Relaxed crystal structures

MgCoAl4 (Cmcm), relaxed in r2SCAN:
{"group": "Cmcm", "cell": {"a": 3.131, "b": 14.941, "c": 7.971}, "sites": [["Mg", "4c", 0, 0.1188, 0.25], ["Co", "4c", 0, 0.7607, 0.25], ["Al", "8f", 0, 0.317, 0.0424], ["Al", "4c", 0, 0.9231, 0.25], ["Al", "4b", 0, 0.5, 0]]}
